Relaxed point defects in SrHfGeO5 (C2/c)

Each is one defect in a periodic cell, named by the atoms that it adds and removes. Nearby atoms may have rearranged, and its site needn't be the most stable one. Unless it was free, the lattice is the bulk crystal's, which may come from another functional.

Br in place of one O atom (BrGe10Hf10O49Sr10, charge +1), relaxed in r2SCAN:
80
Lattice="6.4934 4.6574 -6.8767 7.4484 4.6574 6.9051 10.4563 -4.6574 0.0213" pbc="T T T"
Ge 12.687 1.665 -5.21
Sr 9.262 3.058 -5.233
Br 16.583 1.159 -5.043
O 4.665 2.814 -4.314
O 11.613 2.685 -4.242
O 10.1 5.166 -4.155
O 13.571 0.604 -4.081
Hf 11.938 4.615 -3.461
Hf 15.292 -0.112 -3.175
O 10.434 -0.563 -2.895
O 8.795 1.954 -2.662
O 6.783 4.034 -2.715
O 13.859 3.992 -2.656
O 12.292 6.595 -2.742
O 15.67 1.846 -2.39
Ge 11.238 -1.712 -1.812
O 17.926 3.964 -1.758
O 7.77 -0.662 -1.728
Sr 18.137 1.566 -1.686
Ge 7.696 2.932 -1.673
Ge 21.675 2.957 -1.737
O 11.241 3.945 -1.747
O 14.555 -0.793 -1.59
Sr 11.101 1.539 -1.593
Sr 14.658 6.149 -1.627
Sr 4.045 1.485 -1.469
Ge 14.603 2.899 -1.444
O 10.136 -2.906 -1.125
O 10.093 6.624 -0.813
O 6.564 1.928 -0.717
O 17.055 6.585 -0.739
O 12.015 -0.695 -0.587
O 5.053 -0.644 -0.555
O 13.436 1.905 -0.598
O 8.574 4.038 -0.591
O 22.633 3.996 -0.649
O 15.413 4.033 -0.358
Hf 6.979 -0.004 -0.06
Hf 10.516 4.689 -0.067
Hf 17.408 4.627 0.046
Hf 13.853 -0.02 0.154
O 2.104 0.659 0.371
O 8.969 0.662 0.504
O 12.443 5.333 0.511
O 19.362 5.203 0.559
O 7.311 -1.979 0.72
O 15.786 0.603 0.661
O 10.893 2.777 0.744
O 14.352 7.439 0.745
O 17.788 2.686 0.783
O 14.363 -1.92 0.89
Ge 9.758 1.777 1.649
Ge 2.747 1.69 1.704
Sr 6.271 3.037 1.711
Sr 20.175 3.073 1.722
O 9.854 5.364 1.677
Ge 13.225 6.417 1.686
O 6.554 0.531 1.844
O 13.039 0.683 1.782
Ge 16.668 1.692 1.752
O 16.737 5.353 1.758
Sr 13.137 3.111 1.862
Sr 8.931 -1.051 2.415
O 8.607 2.79 2.532
O 15.576 2.708 2.714
O 12.274 -1.976 2.85
O 17.564 0.571 2.8
O 14.044 5.312 2.805
O 10.475 0.753 2.922
Hf 9.042 4.669 3.305
Hf 15.936 4.67 3.438
Hf 12.411 -0.015 3.521
O 10.972 4.051 3.992
O 14.336 -0.514 4.145
O 19.827 1.956 4.135
O 12.825 1.914 4.295
O 8.456 3.834 5.053
Sr 15.171 1.595 5.236
Ge 11.677 2.93 5.179
Hf 7.608 4.593 6.552

Br in place of one O atom (BrGe10Hf10O49Sr10, charge -1), loosely relaxed in r2SCAN:
80
Lattice="6.4934 4.6574 -6.8767 7.4484 4.6574 6.9051 10.4563 -4.6574 0.0213" pbc="T T T"
O 16.282 0.621 -5.174
Sr 9.117 3.117 -4.983
Ge 12.902 1.789 -4.805
O 11.487 2.859 -4.353
O 4.721 2.576 -4.176
O 13.638 0.224 -4.123
O 9.975 5.335 -4.026
Hf 15.527 -0.116 -3.475
Hf 11.871 4.706 -3.468
O 7.031 4.055 -2.901
O 10.402 -0.609 -2.765
O 15.69 1.879 -2.824
O 13.787 4.27 -2.83
O 12.295 6.658 -2.689
O 8.8 1.909 -2.614
Ge 13.965 2.473 -2.638
O 11.129 3.924 -1.753
Sr 14.75 6.249 -1.829
Ge 11.215 -1.758 -1.702
O 7.743 -0.667 -1.67
O 14.868 -0.695 -1.653
Ge 7.707 2.956 -1.69
Ge 21.634 2.96 -1.703
Sr 4.204 1.582 -1.647
O 18.211 4.066 -1.606
Sr 10.971 1.499 -1.457
Sr 17.882 1.659 -1.513
O 13.393 1.76 -1.031
O 10.064 -2.772 -0.795
O 6.591 1.948 -0.753
O 10.036 6.578 -0.829
O 17.118 6.631 -0.673
O 5.095 -0.569 -0.624
O 12.031 -0.726 -0.51
O 22.444 3.989 -0.493
O 8.473 4.056 -0.524
Br 15.276 3.869 -0.221
Hf 13.951 0.053 -0.046
Hf 10.431 4.653 -0.047
Hf 6.977 -0.005 0.06
Hf 17.764 4.838 0.214
O 1.925 0.638 0.538
O 8.949 0.634 0.561
O 15.898 0.711 0.576
O 12.321 5.255 0.585
O 19.572 5.413 0.735
O 14.325 7.324 0.744
O 14.304 -1.908 0.792
O 10.814 2.728 0.81
O 7.405 -1.882 0.872
O 17.906 2.795 0.923
Sr 20.352 3.004 1.592
Ge 13.159 -2.904 1.713
Sr 9.786 -1.616 1.665
O 13.205 0.667 1.733
O 6.183 0.753 1.707
Sr 6.217 3.129 1.669
O 9.722 5.29 1.707
Ge 13.239 6.283 1.69
Ge 9.698 1.714 1.754
Ge 16.709 1.762 1.77
Sr 13.12 3.058 1.838
O 16.847 5.381 1.878
O 12.058 -1.899 2.693
O 8.568 2.72 2.669
O 17.52 0.598 2.836
O 15.586 2.678 2.79
O 14.076 5.184 2.798
O 10.51 0.625 2.894
Hf 8.954 4.679 3.424
Hf 12.44 0.003 3.479
Hf 15.945 4.607 3.5
O 14.345 -0.531 4.104
O 10.867 4.041 4.051
O 19.79 1.92 4.247
O 12.792 1.959 4.245
O 8.19 3.971 5.13
Ge 11.693 2.979 5.204
Sr 15.052 1.589 5.421
Hf 7.458 4.611 6.858

Br in place of one O atom (BrGe10Hf10O49Sr10, atomic moments summing to 0.7 μB), loosely relaxed in r2SCAN:
80
Lattice="6.4934 4.6574 -6.8767 7.4484 4.6574 6.9051 10.4563 -4.6574 0.0213" pbc="T T T"
O 16.19 0.647 -5.177
Ge 12.815 1.743 -5.089
Sr 9.184 3.084 -5.087
O 11.605 2.744 -4.274
O 4.683 2.653 -4.182
O 13.565 0.516 -4.047
O 10.008 5.258 -4.023
Hf 11.927 4.688 -3.464
Hf 15.513 -0.052 -3.44
O 13.907 4.247 -2.978
O 6.964 4.072 -2.871
O 10.405 -0.607 -2.779
O 8.815 1.937 -2.668
O 15.758 1.906 -2.729
O 12.301 6.626 -2.683
Ge 14.117 2.564 -2.286
Sr 14.761 6.29 -1.871
Ge 11.214 -1.744 -1.692
O 7.736 -0.664 -1.704
O 14.723 -0.667 -1.691
Sr 4.206 1.59 -1.666
Ge 21.646 2.944 -1.685
Ge 7.721 2.957 -1.719
O 11.226 3.953 -1.729
O 18.093 4.017 -1.659
Sr 18.009 1.613 -1.557
Sr 11.027 1.524 -1.513
O 10.074 -2.768 -0.792
O 13.376 1.79 -0.771
O 6.592 1.957 -0.785
O 10.051 6.592 -0.786
O 17.115 6.617 -0.679
O 5.077 -0.586 -0.605
O 8.52 4.044 -0.57
O 11.998 -0.722 -0.474
O 22.474 4.006 -0.531
Br 15.182 3.917 -0.213
Hf 6.978 0.024 0.012
Hf 13.93 -0.001 0.025
Hf 10.452 4.662 -0.026
Hf 13.945 9.279 0.003
Hf 17.713 4.773 0.139
O 1.909 0.614 0.581
O 8.924 0.641 0.552
O 15.885 0.662 0.591
O 12.314 5.269 0.634
O 19.573 5.303 0.572
O 14.309 -1.953 0.814
O 7.406 -1.89 0.822
O 10.803 2.734 0.8
O 14.324 7.344 0.775
O 17.869 2.769 0.881
Sr 9.787 -1.592 1.666
O 6.162 0.722 1.679
Ge 2.719 1.708 1.726
Ge 9.69 1.718 1.736
Sr 20.281 3.032 1.737
Sr 6.217 3.107 1.691
O 9.696 5.316 1.708
Ge 13.219 6.325 1.72
O 13.213 0.645 1.786
Ge 16.695 1.736 1.759
O 16.858 5.347 1.83
Sr 13.073 3.045 1.879
O 12.07 -1.948 2.722
O 8.566 2.728 2.663
O 15.581 2.691 2.759
O 14.063 5.222 2.82
O 10.514 0.632 2.869
O 17.497 0.601 2.866
Hf 8.95 4.681 3.428
Hf 12.425 -0.021 3.486
Hf 15.946 4.628 3.477
O 10.878 4.032 4.035
O 14.321 -0.582 4.114
O 19.787 1.944 4.232
O 12.796 1.927 4.269
Sr 15.151 1.578 5.247
Ge 11.696 2.969 5.196
O 8.216 3.993 5.151

Br in place of one O atom (BrGe10Hf10O49Sr10, charge +1), loosely relaxed in HSE06:
80
Lattice="6.4934 4.6574 -6.8767 7.4484 4.6574 6.9051 10.4563 -4.6574 0.0213" pbc="T T T"
O 16.189 0.645 -5.167
Ge 12.823 1.776 -5.091
Sr 9.167 3.067 -5.103
O 11.593 2.737 -4.272
O 4.672 2.695 -4.178
O 10.028 5.252 -4.048
O 13.594 0.686 -3.945
Hf 11.904 4.667 -3.471
Hf 15.512 -0.046 -3.422
O 13.884 3.992 -3.005
O 10.409 -0.604 -2.788
O 6.958 4.083 -2.849
O 8.816 1.945 -2.676
O 15.836 1.921 -2.676
O 12.318 6.596 -2.673
Ge 14.438 2.701 -1.983
Sr 14.792 6.292 -1.975
Ge 11.211 -1.736 -1.697
O 7.732 -0.668 -1.709
O 14.745 -0.674 -1.672
Sr 4.221 1.596 -1.674
Ge 21.67 2.939 -1.691
Ge 7.73 2.964 -1.719
O 11.276 3.972 -1.706
O 18.025 4.029 -1.679
Sr 18.139 1.61 -1.611
Sr 11.027 1.545 -1.55
O 13.389 1.724 -1.003
O 10.089 -2.768 -0.796
O 6.613 1.964 -0.775
O 10.091 6.595 -0.776
O 17.119 6.614 -0.662
O 5.075 -0.567 -0.597
O 8.559 4.046 -0.596
O 22.502 4.023 -0.576
O 11.997 -0.708 -0.493
Br 15.095 3.994 -0.117
Hf 6.988 0.033 0.007
Hf 13.91 -0.018 0.032
Hf 10.475 4.672 -0.006
Hf 13.948 9.276 0.001
Hf 17.749 4.77 0.139
O 8.938 0.635 0.541
O 1.908 0.617 0.592
O 15.827 0.687 0.615
O 19.588 5.276 0.627
O 12.315 5.261 0.7
O 7.4 -1.882 0.805
O 14.299 -1.936 0.822
O 10.818 2.736 0.798
O 14.309 7.358 0.791
O 17.838 2.773 0.851
Sr 9.793 -1.598 1.632
O 6.255 0.71 1.732
Ge 2.718 1.706 1.721
Ge 9.7 1.717 1.711
Sr 6.225 3.103 1.671
O 9.71 5.34 1.722
Ge 13.213 6.352 1.742
O 13.149 0.704 1.757
Ge 16.682 1.742 1.756
Sr 20.256 3.05 1.825
O 16.805 5.318 1.784
Sr 12.976 3.107 2.062
O 8.582 2.74 2.634
O 12.083 -1.942 2.714
O 15.579 2.708 2.75
O 17.508 0.607 2.836
O 14.063 5.266 2.85
O 10.49 0.643 2.875
Hf 8.95 4.685 3.424
Hf 12.422 -0.017 3.48
Hf 15.948 4.637 3.483
O 10.904 4.008 4.025
O 14.299 -0.608 4.122
O 19.784 1.944 4.24
O 12.789 1.906 4.323
Sr 15.169 1.578 5.236
Ge 11.694 2.974 5.229
O 8.246 3.971 5.153

Br in place of one O atom (BrGe10Hf10O49Sr10, atomic moments summing to 0.7 μB), relaxed in HSE06:
80
Lattice="6.4934 4.6574 -6.8767 7.4484 4.6574 6.9051 10.4563 -4.6574 0.0213" pbc="T T T"
O 16.2 0.644 -5.172
Ge 12.814 1.743 -5.094
Sr 9.185 3.079 -5.086
O 11.614 2.747 -4.28
O 4.688 2.652 -4.186
O 13.568 0.51 -4.074
O 10.015 5.254 -4.042
Hf 11.927 4.688 -3.465
Hf 15.504 -0.057 -3.443
O 6.948 4.073 -2.851
O 13.897 4.237 -2.948
O 10.4 -0.602 -2.764
O 8.811 1.939 -2.668
O 15.737 1.9 -2.726
O 12.289 6.623 -2.681
Ge 14.108 2.557 -2.28
Sr 14.755 6.294 -1.875
Ge 11.214 -1.74 -1.693
O 7.74 -0.662 -1.704
O 14.721 -0.667 -1.689
Sr 4.21 1.598 -1.665
Ge 21.646 2.946 -1.684
Ge 7.722 2.959 -1.719
O 11.229 3.951 -1.729
O 18.087 4.014 -1.66
Sr 18.002 1.619 -1.556
Sr 11.034 1.528 -1.517
O 10.083 -2.767 -0.79
O 13.386 1.791 -0.769
O 6.606 1.957 -0.782
O 10.062 6.589 -0.786
O 17.125 6.62 -0.682
O 5.09 -0.579 -0.626
O 8.53 4.05 -0.591
O 12.007 -0.715 -0.493
O 22.481 4.011 -0.547
Br 15.166 3.918 -0.206
Hf 6.982 0.025 0.012
Hf 13.929 -0.001 0.028
Hf 10.455 4.66 -0.026
Hf 13.946 9.28 0.003
Hf 17.701 4.774 0.135
O 1.905 0.613 0.593
O 8.919 0.633 0.575
O 15.879 0.655 0.606
O 19.559 5.308 0.578
O 12.307 5.265 0.653
O 14.302 -1.952 0.816
O 7.402 -1.889 0.825
O 10.796 2.729 0.799
O 14.316 7.349 0.78
O 17.858 2.769 0.874
Sr 9.78 -1.602 1.676
O 6.17 0.724 1.683
Ge 2.717 1.707 1.725
Ge 9.693 1.714 1.739
Sr 20.279 3.025 1.729
Sr 6.216 3.102 1.693
O 9.695 5.314 1.706
Ge 13.221 6.322 1.719
O 13.211 0.646 1.788
Ge 16.695 1.735 1.755
O 16.864 5.349 1.832
Sr 13.083 3.04 1.871
O 12.077 -1.944 2.716
O 8.577 2.726 2.666
O 17.507 0.601 2.846
O 15.595 2.693 2.759
O 14.071 5.22 2.806
O 10.52 0.629 2.859
Hf 8.952 4.682 3.428
Hf 12.425 -0.02 3.487
Hf 15.949 4.627 3.476
O 10.876 4.037 4.048
O 14.314 -0.578 4.131
O 19.78 1.944 4.233
O 12.789 1.931 4.267
Sr 15.154 1.589 5.243
Ge 11.698 2.974 5.196
O 8.215 3.993 5.15

Br in place of one O atom (BrGe10Hf10O49Sr10, charge -1), loosely relaxed in HSE06:
80
Lattice="6.4934 4.6574 -6.8767 7.4484 4.6574 6.9051 10.4563 -4.6574 0.0213" pbc="T T T"
O 16.286 0.615 -5.172
Sr 9.123 3.108 -4.984
Ge 12.903 1.797 -4.812
O 11.493 2.864 -4.354
O 4.731 2.575 -4.178
O 13.645 0.234 -4.145
O 9.98 5.334 -4.04
Hf 15.521 -0.118 -3.477
Hf 11.872 4.707 -3.467
O 7.02 4.057 -2.882
O 15.684 1.873 -2.825
O 13.779 4.252 -2.815
O 10.395 -0.605 -2.747
O 12.282 6.656 -2.688
O 8.795 1.909 -2.61
Ge 13.965 2.462 -2.641
O 11.127 3.923 -1.751
Sr 14.737 6.248 -1.834
Ge 11.215 -1.756 -1.702
O 7.746 -0.665 -1.669
O 14.861 -0.696 -1.652
Ge 7.708 2.957 -1.688
Ge 21.635 2.963 -1.702
Sr 4.208 1.589 -1.644
O 18.208 4.07 -1.608
Sr 10.973 1.504 -1.455
Sr 17.882 1.674 -1.51
O 13.391 1.751 -1.044
O 10.075 -2.775 -0.793
O 6.6 1.95 -0.752
O 10.048 6.582 -0.822
O 17.127 6.63 -0.679
O 5.105 -0.565 -0.645
O 12.035 -0.725 -0.522
O 22.451 3.995 -0.51
O 8.481 4.059 -0.539
Br 15.241 3.848 -0.213
Hf 13.948 0.057 -0.048
Hf 10.433 4.654 -0.046
Hf 6.976 -0.001 0.059
Hf 17.755 4.836 0.211
O 1.919 0.639 0.554
O 8.945 0.629 0.578
O 15.891 0.708 0.591
O 12.312 5.252 0.607
O 19.561 5.419 0.744
O 14.319 7.326 0.748
O 14.295 -1.903 0.796
O 10.809 2.726 0.811
O 7.405 -1.878 0.87
O 17.9 2.794 0.921
Sr 20.348 3.007 1.596
Ge 13.159 -2.902 1.714
Sr 9.788 -1.629 1.667
O 13.201 0.673 1.733
O 6.185 0.752 1.708
Sr 6.215 3.119 1.674
O 9.719 5.292 1.707
Ge 13.243 6.281 1.691
Ge 9.699 1.712 1.753
Ge 16.709 1.763 1.768
Sr 13.131 3.058 1.835
O 16.852 5.382 1.88
O 12.064 -1.896 2.69
O 8.578 2.718 2.669
O 17.525 0.595 2.819
O 15.599 2.681 2.789
O 14.083 5.182 2.786
O 10.518 0.623 2.878
Hf 8.954 4.677 3.424
Hf 12.442 0.003 3.481
Hf 15.948 4.608 3.496
O 14.341 -0.529 4.117
O 10.867 4.043 4.059
O 12.787 1.961 4.243
O 19.782 1.917 4.251
O 8.195 3.969 5.131
Ge 11.694 2.981 5.202
Sr 15.058 1.595 5.414
Hf 7.46 4.608 6.857
